Relaxed structures: Pnma Na2S5(110) on Fd-3m Ge(110)

1 cell of Na2S5(110) on 4 of Ge(110), with [001] along [001]; the film is strained by −1.4% and −1.6% in the plane and +1.4% along its normal. The learned potential PET-MAD placed the film on the substrate, for up to three pairs of terminations. DFT then relaxed up to 6 Å on each side of the interface, with the rest of the substrate held and the rest of the film rigid, and the same atoms of each slab alone.

The interface (88 Ge, 8 H, 24 Na and 60 S atoms), relaxed in r2SCAN+rVV10:
180
Lattice="0 5.658 0 -16.0032 0 0 0 0 57.6" pbc="T T F"
H -15.992 1.942 7.014
H -11.992 1.942 7.014
H -7.991 1.942 7.014
H -3.99 1.942 7.014
H -14.002 5.136 7.01
H -10.001 5.136 7.01
H -6 5.136 7.01
H -1.999 5.136 7.01
Ge -15.999 2.852 8.256
Ge -11.999 2.852 8.256
Ge -7.998 2.852 8.256
Ge -3.997 2.852 8.256
Ge -13.999 4.229 8.256
Ge -9.998 4.229 8.256
Ge -5.997 4.229 8.256
Ge -1.997 4.229 8.256
Ge -13.999 0.001 10.227
Ge -9.998 0.001 10.227
Ge -5.998 0.001 10.227
Ge -1.997 0.001 10.227
Ge -15.999 1.418 10.227
Ge -11.998 1.418 10.227
Ge -7.998 1.418 10.227
Ge -3.997 1.418 10.227
Ge -16.001 2.829 12.229
Ge -12.001 2.829 12.229
Ge -8 2.829 12.229
Ge -3.999 2.829 12.229
Ge -14 4.246 12.229
Ge -9.999 4.246 12.229
Ge -5.999 4.246 12.229
Ge -1.998 4.246 12.229
Ge -14.003 0 14.23
Ge -10.002 0 14.23
Ge -6.001 0 14.23
Ge -2 0 14.23
Ge -12.002 1.415 14.23
Ge -8.002 1.415 14.23
Ge -4.001 1.415 14.23
Ge 0 1.415 14.23
Ge -12.002 2.829 16.23
Ge -8.002 2.829 16.23
Ge -4.001 2.829 16.23
Ge 0 2.829 16.23
Ge -14.003 4.244 16.23
Ge -10.002 4.244 16.23
Ge -6.001 4.244 16.23
Ge -2 4.244 16.23
Ge -14.003 0 18.231
Ge -10.002 0 18.231
Ge -6.001 0 18.231
Ge -2 0 18.231
Ge -12.002 1.415 18.231
Ge -8.002 1.415 18.231
Ge -4.001 1.415 18.231
Ge 0 1.415 18.231
Ge -12.002 2.829 20.231
Ge -8.002 2.829 20.231
Ge -4.001 2.829 20.231
Ge 0 2.829 20.231
Ge -14.003 4.244 20.231
Ge -10.002 4.244 20.231
Ge -6.001 4.244 20.231
Ge -2 4.244 20.231
Ge -14.003 0 22.232
Ge -10.002 0 22.232
Ge -6.001 0 22.232
Ge -2 0 22.232
Ge -12.002 1.415 22.232
Ge -8.002 1.415 22.232
Ge -4.001 1.415 22.232
Ge 0 1.415 22.232
Ge -11.975 2.814 24.248
Ge -8.008 2.835 24.228
Ge -0.02 2.858 24.207
Ge -13.968 4.217 24.19
Ge -6.001 4.232 24.243
Ge -10.008 4.251 24.229
Ge -4.013 2.785 24.265
Ge -2.042 4.246 24.263
Ge -13.924 0.062 26.099
Ge -15.994 1.317 26.097
Ge -10.01 0.037 26.249
Ge -8.013 1.433 26.22
Ge -6.04 5.657 26.25
Ge -4.057 1.436 26.329
Ge -11.968 1.533 26.345
Ge -2.035 5.641 26.312
Ge -9.979 3.853 27.833
Ge -15.838 2.806 27.979
Ge -13.896 4.267 28.016
Ge -6.179 4.052 28.099
Ge -2.076 3.925 28.16
Ge -8.082 2.442 28.488
Ge -4.199 2.631 28.484
Ge -11.999 2.735 28.619
Na -2.149 1.323 29.897
S -15.463 1.57 29.926
S -14.18 5.56 29.895
S -7.075 4.518 30.31
S -1.583 4.296 30.413
S -3.447 4.87 31.181
Na -12.048 1.029 31.28
Na -5.065 2.63 31.563
S -6.804 0.41 31.726
S -8.613 1.458 31.843
S -3.06 0.851 32.378
S -10.742 4.63 32.641
S -14.458 3.603 32.734
Na -0.269 1.206 32.788
S -9.714 0.587 33.389
S -13.607 1.864 33.493
Na -8.07 3.873 33.465
S -1.508 3.456 34.177
S -5.36 3.751 34.161
S -15.656 4.428 34.177
Na -11.318 2.787 34.838
Na -3.294 5.588 34.945
S -1.37 1.906 35.538
S -5.139 2.171 35.474
S -6.97 1.22 35.614
S -12.821 4.963 36.095
Na -14.641 1.613 36.188
S -9.057 3.797 36.158
Na -6.267 4.432 36.935
S -11.908 0.941 36.953
S -8.115 2.204 37.046
S -13.978 4.053 37.543
S -3.574 4.718 37.566
S -15.816 5.03 37.615
Na -1.611 2.819 38.256
Na -9.612 5.64 38.264
S -3.404 0.615 38.902
S -15.652 0.916 38.962
S -5.248 1.588 38.992
S -11.12 3.427 39.464
Na -12.958 1.197 39.593
S -7.312 4.7 39.574
Na -4.568 4.026 40.334
S -6.393 0.667 40.44
S -10.163 1.844 40.354
S -12.246 4.41 40.908
S -14.098 3.499 41.038
S -1.835 3.716 40.975
Na -7.876 2.818 41.659
Na -15.877 5.646 41.66
S -13.9 1.906 42.334
S -1.65 2.142 42.294
S -3.497 1.22 42.41
S -9.348 4.963 42.891
Na -11.168 1.613 42.984
S -5.584 3.797 42.954
S -8.435 0.941 43.748
Na -2.794 4.432 43.73
S -4.642 2.204 43.842
S -10.505 4.053 44.339
S -0.101 4.718 44.362
S -12.343 5.03 44.411
Na -14.141 2.838 45.044
Na -6.179 5.649 45.032
S -15.936 0.639 45.678
S -12.136 0.982 45.672
S -1.777 1.599 45.772
S -7.651 3.468 46.348
S -3.875 4.734 46.321
Na -9.442 1.178 46.516
S -6.724 1.814 47.126
Na -1.156 4.043 47.104
S -2.956 0.683 47.217
S -10.709 3.47 47.831
S -8.812 4.36 47.825
S -14.446 3.651 47.875
Na -12.483 0.016 48.21
Na -4.559 2.912 48.289
S -0.207 1.149 49.221
S -10.731 1.938 49.159
S -14.323 2.091 49.229
S -2.342 3.699 49.742
Na -15.754 4.263 50.3
S -1.494 2.032 50.6

The strained slab of Pnma Na2S5(110) alone (24 Na and 60 S atoms), relaxed in r2SCAN+rVV10:
84
Lattice="0 5.658 0 -16.0032 0 0 0 0 34.56" pbc="T T F"
S -0.055 4.856 6.618
Na -1.788 1.444 6.887
S -15.196 0.853 7.496
S -1.309 3.952 7.996
S -3.191 4.886 8.002
S -6.759 4.752 8.072
Na -12.936 0.079 8.934
Na -5.072 2.806 9.038
S -3.061 0.811 9.338
S -8.675 1.514 9.432
S -6.8 0.588 9.461
S -14.56 3.496 10.017
Na -0.352 1.198 10.12
S -10.788 4.606 10.09
Na -8.05 3.973 10.733
S -9.85 0.6 10.885
S -13.639 1.888 10.918
S -1.568 3.47 11.524
S -15.727 4.428 11.451
S -5.332 3.756 11.595
Na -11.308 2.781 12.187
Na -3.365 5.647 12.187
S -7.017 1.223 12.941
S -1.416 1.909 12.866
S -5.158 2.136 12.871
S -12.868 4.965 13.422
Na -14.688 1.616 13.515
S -9.104 3.8 13.485
S -11.955 0.943 14.28
Na -6.314 4.435 14.262
S -8.162 2.207 14.373
S -14.025 4.056 14.87
S -3.621 4.721 14.893
S -15.863 5.033 14.942
Na -1.658 2.822 15.583
Na -9.659 5.643 15.591
S -3.451 0.618 16.229
S -15.699 0.919 16.289
S -5.295 1.591 16.319
S -11.167 3.43 16.791
Na -13.005 1.2 16.919
S -7.359 4.703 16.9
S -10.21 1.847 17.681
Na -4.615 4.029 17.661
S -6.44 0.67 17.767
S -12.293 4.413 18.235
S -1.881 3.719 18.302
S -14.145 3.502 18.365
Na -7.923 2.821 18.986
Na -15.924 5.649 18.987
S -1.697 2.145 19.621
S -3.544 1.223 19.737
S -13.947 1.909 19.661
S -9.395 4.965 20.217
Na -11.215 1.616 20.311
S -5.631 3.8 20.281
S -8.482 0.943 21.075
Na -2.841 4.435 21.057
S -4.689 2.207 21.169
S -10.552 4.056 21.666
S -0.148 4.721 21.689
S -12.39 5.033 21.738
Na -14.188 2.841 22.371
Na -6.226 5.652 22.359
S -15.983 0.642 23.005
S -12.183 0.985 22.999
S -1.824 1.601 23.099
S -3.922 4.737 23.648
S -7.698 3.471 23.675
Na -9.489 1.181 23.842
Na -1.203 4.046 24.431
S -3.002 0.686 24.544
S -6.771 1.817 24.453
S -10.756 3.473 25.158
S -14.492 3.654 25.202
S -8.859 4.362 25.152
Na -12.53 0.019 25.537
Na -4.605 2.915 25.616
S -0.253 1.152 26.548
S -10.777 1.94 26.486
S -14.37 2.094 26.556
S -2.389 3.702 27.069
Na -15.801 4.265 27.626
S -1.541 2.035 27.926
